Relaxed surfaces of NaCs2As (P63/mmc)

Miller indices refer to the conventional cell with roughly a = 5.5 Å, c = 11.4 Å. A slab's termination, or an adsorbate's site, needn't be the most stable one. Unless it was free, the lattice is the bulk crystal's, which may come from another functional.

A (0001) slab (2 As, 4 Cs and 2 Na atoms), relaxed in r2SCAN+rVV10:
8
Lattice="5.4354 0 0 -2.7177 4.7072 0 0 0 26.3841" pbc="T T F"
Cs 0 3.138 8.084
Na 0 0 10.126
As 2.718 1.569 10.134
Cs 0 3.138 12.085
Cs 2.718 1.569 14.299
Na 0 0 16.259
As 0 3.138 16.25
Cs 2.718 1.569 18.3
